Relaxed surfaces of Li2PdAl (P42/mmc)

Miller indices refer to the conventional cell with roughly a = 4.4 Å, c = 5.8 Å. A slab's termination, or an adsorbate's site, needn't be the most stable one. Unless it was free, the lattice is the bulk crystal's, which may come from another functional.

A (101) slab (12 Al, 24 Li and 12 Pd atoms), relaxed in r2SCAN:
48
Lattice="7.2914 0 0 0 8.7834 0 0 0 24.7972" pbc="T T F"
Li 3.701 0.022 7.12
Li 7.168 6.534 7.134
Li 1.353 4.04 7.734
Li 0.919 0.31 7.862
Al 4.827 2.307 8.189
Al 4.622 6.494 8.202
Pd 6.084 4.455 8.815
Pd 5.89 8.764 8.812
Pd 2.182 6.658 8.931
Pd 2.418 2.095 9.058
Al 7.131 2.21 9.64
Li 3.519 4.399 9.585
Al 7.038 6.642 9.782
Li 3.474 8.71 9.78
Li 1.052 4.417 10.501
Li 0.987 0.041 10.622
Li 4.678 2.171 10.754
Li 4.606 6.541 10.752
Al 2.164 2.225 11.529
Li 5.847 4.382 11.452
Al 2.133 6.607 11.481
Li 5.793 8.775 11.518
Pd 3.306 0.018 12.441
Pd 6.989 2.2 12.383
Pd 3.341 4.41 12.356
Pd 6.95 6.592 12.415
Al 4.514 2.215 13.316
Li 0.855 4.383 13.279
Al 4.483 6.616 13.268
Li 0.8 8.774 13.345
Li 2.041 2.15 14.045
Li 1.969 6.563 14.043
Li 5.66 4.433 14.175
Li 5.595 0.025 14.297
Al 6.9 2.25 15.015
Li 3.173 4.319 15.017
Li 3.128 0.008 15.212
Al 6.807 6.602 15.157
Pd 4.229 6.487 15.739
Pd 4.465 2.266 15.867
Pd 0.563 0.063 15.982
Pd 0.757 4.372 15.985
Al 2.025 2.102 16.596
Al 1.82 6.699 16.609
Li 5.728 4.701 16.935
Li 5.294 8.431 17.063
Li 6.771 2.143 17.663
Li 2.946 4.414 17.678

A (101) slab (6 Al, 12 Li and 6 Pd atoms), relaxed in r2SCAN with the first 8 atoms held:
24
Lattice="4.3917 0 0 0 7.2914 0 0 0 23.9207" pbc="T T F"
Li 2.196 2.001 10.646
Li 0 5.647 10.646
Li 0 3.163 11.522
Al 2.196 6.808 11.522
Pd 0 0.678 12.399
Pd 2.196 4.324 12.399
Al 2.196 1.84 13.275
Li 0 5.486 13.275
Li 0 1.173 6.892
Li 2.196 4.521 7.005
Li 0 5.844 8.084
Al 2.196 2.081 8.167
Pd 0 3.348 8.717
Pd 2.196 6.952 8.947
Li 0 0.875 9.709
Al 2.196 4.456 9.732
Li 2.196 6.623 14.059
Li 0 3.01 14.253
Li 0 0.532 15.194
Al 2.196 4.19 15.207
Pd 2.196 1.704 15.732
Pd 0 5.364 15.894
Al 2.196 6.579 16.582
Li 0 2.944 17.053

A (112) slab (10 Al, 20 Li and 10 Pd atoms), relaxed in r2SCAN:
40
Lattice="6.2108 0 0 0 8.5118 0 0 0 22.7739" pbc="T T F"
Li 6.013 1.087 6.758
Li 3.303 5.342 6.758
Li 1.607 3.176 7.006
Li 1.499 7.432 7.006
Al 3.227 0.987 7.264
Pd 4.556 3.183 7.345
Al 6.09 5.242 7.264
Pd 4.76 7.439 7.345
Pd 1.459 0.88 9.142
Pd 1.646 5.136 9.142
Li 0.028 3.047 9.237
Li 3.077 7.303 9.237
Li 4.809 0.91 9.284
Al 3.061 2.956 9.3
Li 4.507 5.166 9.284
Al 0.045 7.212 9.3
Al 0.041 0.719 11.387
Li 3.064 0.719 11.387
Li 1.553 2.847 11.387
Pd 4.658 2.847 11.387
Li 0.042 4.975 11.387
Al 3.064 4.975 11.387
Li 1.553 7.103 11.387
Pd 4.658 7.103 11.387
Li 4.809 0.529 13.49
Li 3.077 2.647 13.537
Al 0.045 2.738 13.474
Li 4.507 4.784 13.49
Li 0.028 6.903 13.537
Al 3.061 6.994 13.474
Pd 1.459 0.559 13.632
Pd 1.646 4.814 13.632
Pd 4.76 2.511 15.429
Pd 4.556 6.767 15.429
Al 3.227 0.452 15.51
Al 6.09 4.707 15.51
Li 1.499 2.518 15.768
Li 1.607 6.774 15.768
Li 6.013 0.352 16.016
Li 3.303 4.608 16.016

A (001) slab (6 Al, 12 Li and 6 Pd atoms), relaxed in r2SCAN with the first 12 atoms held:
24
Lattice="4.3917 0 0 0 4.3917 0 0 0 30.2861" pbc="T T F"
Li 0 0 11.505
Al 2.196 2.196 11.505
Pd 2.196 0 12.96
Li 0 2.196 12.96
Li 0 0 14.416
Al 2.196 2.196 14.416
Li 2.196 0 15.871
Pd 0 2.196 15.871
Li 0 0 17.326
Al 2.196 2.196 17.326
Pd 2.196 0 18.781
Li 0 2.196 18.781
Li 0 2.196 6.799
Pd 2.196 0 7.407
Li 0 0 8.574
Al 2.196 2.196 8.597
Li 2.196 0 10.069
Pd 0 2.196 10.074
Al 2.196 2.196 20.203
Li 0 0 20.323
Li 2.196 0 21.625
Pd 0 2.196 21.809
Al 2.196 2.196 22.994
Li 0 0 23.498

A (100) slab (6 Al, 12 Li and 6 Pd atoms), relaxed in r2SCAN with the first 8 atoms held:
24
Lattice="4.3917 0 0 0 5.8204 0 0 0 25.2593" pbc="T T F"
Li 2.196 0 11.532
Li 0 1.455 11.532
Pd 2.196 2.91 11.532
Li 0 4.365 11.532
Pd 0 0 13.728
Al 2.196 1.455 13.728
Li 0 2.91 13.728
Al 2.196 4.365 13.728
Li 0 1.584 6.969
Li 0 4.236 6.969
Li 2.196 0 7.136
Pd 2.196 2.91 7.443
Pd 0 0 9.139
Li 0 2.91 9.308
Al 2.196 1.412 9.398
Al 2.196 4.408 9.398
Li 2.196 0 15.858
Pd 2.196 2.91 15.858
Li 0 1.493 16.074
Li 0 4.327 16.074
Al 2.196 1.42 18.037
Al 2.196 4.4 18.037
Pd 0 0 18.163
Li 0 2.91 19.001

A (113) slab (28 Al, 56 Li and 28 Pd atoms), relaxed in r2SCAN:
112
Lattice="6.2108 0 0 0 21.9699 0 0 0 25.7979" pbc="T T F"
Li 1.85 19.958 7.042
Li 6.158 0.658 7.293
Li 2.989 11.366 7.25
Pd 4.622 20.655 7.495
Al 3.164 0.644 7.721
Al 6.201 11.898 7.679
Li 4.394 13.861 7.8
Li 1.539 2.823 7.92
Li 3.304 4.954 8.048
Li 0.13 15.96 8.035
Pd 1.55 13.79 8.126
Pd 4.615 2.74 8.209
Al 6.087 4.845 8.512
Al 2.931 15.968 8.472
Li 4.556 18.166 8.454
Li 1.559 7.015 8.659
Li 6.103 9.202 8.723
Pd 4.74 6.986 8.981
Pd 1.611 18.073 8.96
Al 3.229 9.083 9.241
Al 0.059 20.106 9.265
Li 3.076 20.16 9.38
Pd 4.572 11.255 9.458
Pd 1.47 0.274 9.588
Li 1.649 11.262 9.589
Li 4.819 0.292 9.658
Li 3.121 13.321 10.016
Al 6.151 13.348 10.002
Al 3.077 2.266 10.098
Li 0.035 2.358 10.123
Pd 1.65 4.422 10.33
Pd 4.693 15.449 10.267
Li 1.431 15.448 10.447
Li 4.505 4.431 10.483
Li 3.084 6.536 10.828
Li 6.128 17.496 10.768
Al 0.052 6.437 10.855
Al 3.156 17.52 10.851
Pd 1.502 8.587 11.128
Li 4.8 8.59 11.223
Pd 4.696 19.584 11.343
Li 1.473 19.5 11.412
Li 6.193 10.698 11.474
Al 3.126 10.644 11.616
Li 3.09 21.649 11.661
Al 0.022 21.681 11.734
Pd 1.535 12.768 12.046
Li 4.668 12.716 12.068
Li 1.62 1.723 12.215
Pd 4.623 1.769 12.163
Li 3.147 14.885 12.351
Al 6.166 14.85 12.446
Li 0.037 3.841 12.513
Al 3.065 3.864 12.524
Li 1.553 5.943 12.899
Pd 4.658 5.943 12.899
Pd 1.553 16.928 12.899
Li 4.658 16.928 12.899
Al 0.041 8.022 13.274
Li 3.068 8.045 13.285
Al 3.15 19.005 13.351
Li 6.169 18.971 13.447
Pd 4.694 10.116 13.634
Li 1.485 10.163 13.583
Li 4.648 21.139 13.73
Pd 1.571 21.087 13.752
Li 0.016 12.207 14.137
Al 3.084 12.175 14.064
Al 6.19 1.241 14.182
Li 3.124 1.188 14.324
Li 1.633 14.355 14.386
Pd 4.62 14.272 14.455
Li 4.516 3.296 14.575
Pd 1.604 3.299 14.67
Al 3.054 5.449 14.943
Al 6.16 16.335 14.947
Li 0.021 5.349 14.97
Li 3.188 16.359 15.029
Li 4.811 7.455 15.315
Li 1.675 18.407 15.351
Pd 1.455 7.463 15.468
Pd 4.623 18.406 15.531
Li 3.07 9.528 15.675
Al 0.028 9.619 15.7
Al 3.166 20.507 15.796
Li 6.196 20.535 15.782
Li 4.498 11.594 16.14
Li 1.456 0.624 16.209
Pd 1.636 11.612 16.21
Pd 4.745 0.631 16.34
Li 0.029 13.695 16.417
Al 3.047 13.749 16.533
Al 6.087 2.803 16.557
Pd 4.576 4.899 16.817
Pd 1.494 15.783 16.838
Li 3.213 2.683 17.075
Li 1.546 4.871 17.139
Al 3.23 7.041 17.286
Li 4.76 15.689 17.344
Al 0.174 17.887 17.326
Pd 4.701 9.146 17.588
Li 6.012 6.932 17.75
Pd 1.556 20.065 17.672
Li 2.975 17.896 17.763
Li 1.566 9.063 17.878
Li 4.923 19.994 17.997
Al 6.152 11.242 18.077
Al 3.115 21.958 18.119
Pd 4.695 13.2 18.303
Li 0.117 0.519 18.548
Li 3.158 11.228 18.505
Li 1.255 13.898 18.756

A (110) slab (8 Al, 16 Li and 8 Pd atoms), relaxed in r2SCAN with the first 16 atoms held:
32
Lattice="5.8204 0 0 0 6.2108 0 0 0 25.1489" pbc="T T F"
Al 1.455 0 10.245
Al 4.365 0 10.245
Li 1.455 3.105 10.245
Li 4.365 3.105 10.245
Li 0 1.553 11.798
Pd 2.91 1.553 11.798
Pd 0 4.658 11.798
Li 2.91 4.658 11.798
Li 1.455 0 13.351
Li 4.365 0 13.351
Al 1.455 3.105 13.351
Al 4.365 3.105 13.351
Pd 0 1.553 14.904
Li 2.91 1.553 14.904
Li 0 4.658 14.904
Pd 2.91 4.658 14.904
Li 1.455 0 6.868
Li 4.365 0 6.868
Al 1.455 3.105 7.298
Al 4.365 3.105 7.298
Pd 0 1.442 8.567
Pd 2.91 4.769 8.567
Li 2.91 1.434 8.678
Li 0 4.777 8.678
Al 1.455 0 16.439
Al 4.365 0 16.439
Li 1.455 3.105 16.537
Li 4.365 3.105 16.537
Pd 2.91 1.352 17.862
Pd 0 4.859 17.862
Li 0 1.383 18.497
Li 2.91 4.828 18.497

A (111) slab (16 Al, 32 Li and 16 Pd atoms), relaxed in r2SCAN:
64
Lattice="6.2108 0 0 0 13.194 0 0 0 25.2393" pbc="T T F"
Li 4.925 2.689 6.786
Pd 1.238 1.828 7.345
Li 6.117 6.415 7.521
Li 3.035 13.107 7.464
Al 0.031 13.015 7.938
Al 3.129 6.367 8.121
Li 1.462 4.294 8.267
Li 4.531 10.973 8.311
Pd 1.679 11.113 8.627
Pd 4.744 4.546 8.669
Li 0.127 9.023 8.901
Li 3.176 2.443 9.11
Al 3.008 8.918 9.203
Al 6.105 2.372 9.295
Pd 4.551 0.319 9.787
Li 1.719 0.431 9.804
Pd 1.403 6.971 9.821
Li 4.811 7.034 9.946
Li 6.195 11.585 10.482
Al 0.05 4.921 10.611
Li 3.039 4.974 10.603
Al 3.136 11.496 10.582
Pd 4.735 9.515 11.126
Li 1.444 9.566 11.174
Pd 1.566 2.93 11.278
Li 4.618 2.983 11.325
Li 6.189 0.918 11.841
Al 3.135 0.913 11.907
Li 3.056 7.562 11.941
Al 0.034 7.522 11.996
Pd 4.659 5.533 12.639
Pd 1.551 12.084 12.6
Li 4.683 12.107 12.564
Li 1.528 5.51 12.675
Al 6.177 10.095 13.244
Al 3.076 3.51 13.332
Li 3.155 10.055 13.298
Li 0.022 3.505 13.399
Li 1.593 1.44 13.914
Pd 4.645 1.493 13.961
Pd 1.476 8.102 14.113
Li 4.767 8.051 14.065
Li 3.172 12.643 14.636
Al 6.161 12.696 14.629
Al 3.075 6.122 14.658
Li 0.016 6.032 14.758
Li 1.4 10.583 15.294
Li 4.492 3.992 15.435
Pd 4.808 10.646 15.419
Pd 1.659 4.104 15.453
Al 0.106 2.051 15.944
Al 3.203 8.7 16.037
Li 3.035 1.98 16.129
Li 6.084 8.595 16.338
Pd 4.532 6.505 16.612
Pd 1.466 13.071 16.57
Li 1.68 6.645 16.928
Li 4.749 0.129 16.972
Al 3.082 11.25 17.119
Al 6.18 4.602 17.301
Li 0.094 11.202 17.719
Li 3.175 4.51 17.776
Pd 4.973 2.595 17.894
Li 1.286 1.735 18.453

A (201) slab (10 Al, 20 Li and 10 Pd atoms), relaxed in r2SCAN with the first 16 atoms held:
40
Lattice="4.3917 0 0 0 12.4417 0 0 0 25.0662" pbc="T T F"
Al 2.196 3.309 10.735
Li 0 9.53 10.735
Pd 0 4.671 11.249
Li 2.196 10.891 11.249
Al 2.196 6.032 11.763
Li 0 12.253 11.763
Pd 2.196 1.173 12.276
Li 0 7.394 12.276
Li 0 2.534 12.79
Al 2.196 8.755 12.79
Li 2.196 3.896 13.304
Pd 0 10.116 13.304
Li 0 5.257 13.817
Al 2.196 11.478 13.817
Li 0 0.398 14.331
Pd 2.196 6.618 14.331
Li 2.196 12.085 7.066
Li 0 1.361 7.597
Li 0 8.905 7.938
Pd 2.196 2.522 8.417
Li 0 3.932 8.647
Al 2.196 10.188 8.872
Pd 0 11.583 8.986
Li 2.196 5.559 9.053
Al 2.196 0.438 9.685
Li 0 6.858 9.863
Li 0 1.86 10.235
Pd 2.196 8.15 10.304
Al 2.196 1.835 15.007
Li 0 7.875 14.955
Li 2.196 9.322 15.236
Pd 0 3.206 15.389
Al 2.196 4.512 15.84
Li 0 10.726 16.05
Pd 2.196 12.001 16.211
Al 2.196 7.227 16.839
Li 0 1.19 17.077
Li 0 5.542 17.217
Pd 0 8.511 17.402
Al 2.196 9.863 17.691

A (100) slab (12 Al, 24 Li and 12 Pd atoms), relaxed in r2SCAN:
48
Lattice="4.3917 0 0 0 11.6408 0 0 0 27.4551" pbc="T T F"
Li 0 1.601 7.055
Li 0 4.698 7.178
Li 2.196 11.295 7.173
Pd 2.196 2.882 7.585
Li 0 8.736 8.358
Pd 0 11.494 9.08
Li 0 2.952 9.297
Al 2.196 4.592 9.322
Al 2.196 1.258 9.367
Pd 0 5.978 9.375
Al 2.196 7.352 9.436
Al 2.196 10.067 9.488
Li 0 10.088 11.346
Li 0 1.367 11.408
Pd 2.196 2.903 11.422
Li 0 4.42 11.493
Li 0 7.361 11.495
Li 2.196 5.885 11.588
Li 2.196 11.548 11.615
Pd 2.196 8.725 11.714
Al 2.196 1.443 13.631
Al 2.196 4.346 13.627
Li 0 2.896 13.671
Pd 0 11.613 13.681
Pd 0 5.792 13.775
Al 2.196 7.263 13.824
Li 0 8.717 13.785
Al 2.196 10.167 13.828
Pd 2.196 2.905 15.742
Li 2.196 5.728 15.84
Li 2.196 0.065 15.867
Li 0 1.54 15.96
Li 0 7.188 16.047
Pd 2.196 8.723 16.034
Li 0 10.24 15.962
Li 0 4.268 16.109
Al 2.196 1.532 18.019
Al 2.196 4.247 17.968
Pd 0 0.158 18.08
Al 2.196 7.078 18.088
Al 2.196 10.412 18.133
Li 0 8.772 18.159
Pd 0 5.673 18.375
Li 0 2.916 19.097
Pd 2.196 8.702 19.87
Li 2.196 5.474 20.282
Li 0 10.518 20.277
Li 0 7.421 20.4

A (112) slab (8 Al, 16 Li and 8 Pd atoms), relaxed in RPBE:
32
Lattice="6.3051 0 0 0 8.6627 0 0 0 20.7655" pbc="T T F"
Li 6.155 0.925 6.805
Li 3.303 5.257 6.805
Li 1.479 3.134 7.112
Li 1.674 7.465 7.112
Al 3.26 0.994 7.256
Pd 4.712 3.151 7.346
Al 6.198 5.325 7.256
Pd 4.745 7.483 7.346
Pd 1.477 0.887 9.179
Pd 1.676 5.218 9.179
Li 4.896 0.933 9.268
Al 3.131 3.009 9.314
Li 4.562 5.265 9.268
Al 0.021 7.341 9.314
Li 6.302 3.095 9.407
Li 3.156 7.427 9.407
Li 3.15 0.72 11.358
Li 0.003 5.052 11.358
Al 6.284 0.806 11.451
Li 1.743 2.882 11.497
Al 3.174 5.138 11.451
Li 1.41 7.214 11.497
Pd 4.629 2.929 11.587
Pd 4.828 7.26 11.587
Pd 1.56 0.664 13.419
Pd 1.593 4.996 13.419
Al 0.107 2.822 13.51
Al 3.045 7.153 13.51
Li 4.631 0.682 13.654
Li 4.826 5.013 13.654
Li 3.002 2.89 13.961
Li 0.15 7.222 13.961

A (112) slab with CO added as an adsorbate (8 Al, 1 C, 16 Li, 1 O and 8 Pd atoms), relaxed in RPBE with the first 16 atoms held:
34
Lattice="6.3051 0 0 0 8.6627 0 0 0 20.7655" pbc="T T F"
Li 6.155 0.925 5.555
Li 3.303 5.257 5.555
Li 1.479 3.134 5.862
Li 1.674 7.465 5.862
Al 3.26 0.994 6.006
Al 6.198 5.325 6.006
Pd 4.712 3.151 6.096
Pd 4.745 7.483 6.096
Pd 1.477 0.887 7.929
Pd 1.676 5.218 7.929
Li 4.896 0.933 8.018
Li 4.562 5.265 8.018
Al 3.131 3.009 8.064
Al 0.021 7.341 8.064
Li 6.302 3.095 8.157
Li 3.156 7.427 8.157
Li 3.101 0.709 10.134
Li 6.287 5.046 10.088
Al 0.032 0.811 10.236
Li 1.733 2.895 10.232
Al 3.159 5.14 10.176
Pd 4.6 2.919 10.327
Li 1.385 7.221 10.269
Pd 4.823 7.267 10.316
Pd 1.571 5.005 12.139
Al 0.069 2.852 12.202
Al 3.054 7.125 12.213
Pd 1.541 0.683 12.422
Li 4.624 0.695 12.387
Li 4.804 5.01 12.376
Li 2.983 2.923 12.712
Li 0.102 7.199 12.687
C 1.835 0.766 14.339
O 1.918 0.768 15.499

A (112) slab with CO added as an adsorbate (8 Al, 1 C, 16 Li, 1 O and 8 Pd atoms), relaxed in RPBE with the first 16 atoms held:
34
Lattice="6.3051 0 0 0 8.6627 0 0 0 20.7655" pbc="T T F"
Li 6.155 0.925 5.555
Li 3.303 5.257 5.555
Li 1.479 3.134 5.862
Li 1.674 7.465 5.862
Al 3.26 0.994 6.006
Al 6.198 5.325 6.006
Pd 4.712 3.151 6.096
Pd 4.745 7.483 6.096
Pd 1.477 0.887 7.929
Pd 1.676 5.218 7.929
Li 4.896 0.933 8.018
Li 4.562 5.265 8.018
Al 3.131 3.009 8.064
Al 0.021 7.341 8.064
Li 6.302 3.095 8.157
Li 3.156 7.427 8.157
Li 3.211 0.691 10.056
Li 6.301 5.013 10.065
Al 6.263 0.819 10.203
Al 3.161 5.134 10.198
Li 1.719 2.866 10.294
Pd 4.637 2.902 10.329
Li 1.307 7.199 10.317
Pd 4.847 7.23 10.317
Pd 1.666 0.65 12.157
Pd 1.515 5.024 12.158
Al 3.025 7.104 12.198
Li 4.931 5.126 12.325
Al 0.051 2.86 12.357
Li 4.542 0.628 12.524
Li 3.049 2.997 12.686
Li 0.204 7.356 13.158
C 0.139 1.202 13.475
O 5.944 0.326 14.202

A (112) slab with CO added as an adsorbate (8 Al, 1 C, 16 Li, 1 O and 8 Pd atoms), relaxed in RPBE with the first 16 atoms held:
34
Lattice="6.3051 0 0 0 8.6627 0 0 0 20.7655" pbc="T T F"
Li 6.155 0.925 5.555
Li 3.303 5.257 5.555
Li 1.479 3.134 5.862
Li 1.674 7.465 5.862
Al 3.26 0.994 6.006
Al 6.198 5.325 6.006
Pd 4.712 3.151 6.096
Pd 4.745 7.483 6.096
Pd 1.477 0.887 7.929
Pd 1.676 5.218 7.929
Li 4.896 0.933 8.018
Li 4.562 5.265 8.018
Al 3.131 3.009 8.064
Al 0.021 7.341 8.064
Li 6.302 3.095 8.157
Li 3.156 7.427 8.157
Al 3.175 5.153 10.145
Al 6.24 0.829 10.164
Li 0.023 5.009 10.161
Li 3.192 0.661 10.254
Li 1.865 2.817 10.297
Pd 4.617 2.936 10.303
Li 1.421 7.218 10.31
Pd 4.835 7.226 10.349
Al 0.153 2.803 12.187
Pd 1.767 4.829 12.182
Pd 1.35 0.508 12.263
Li 4.598 4.755 12.442
Al 3.13 7.057 12.379
Li 4.954 0.551 12.704
Li 0.149 6.844 12.773
Li 2.827 2.529 13.275
C 2.989 0.072 13.476
O 3.578 0.948 14.161
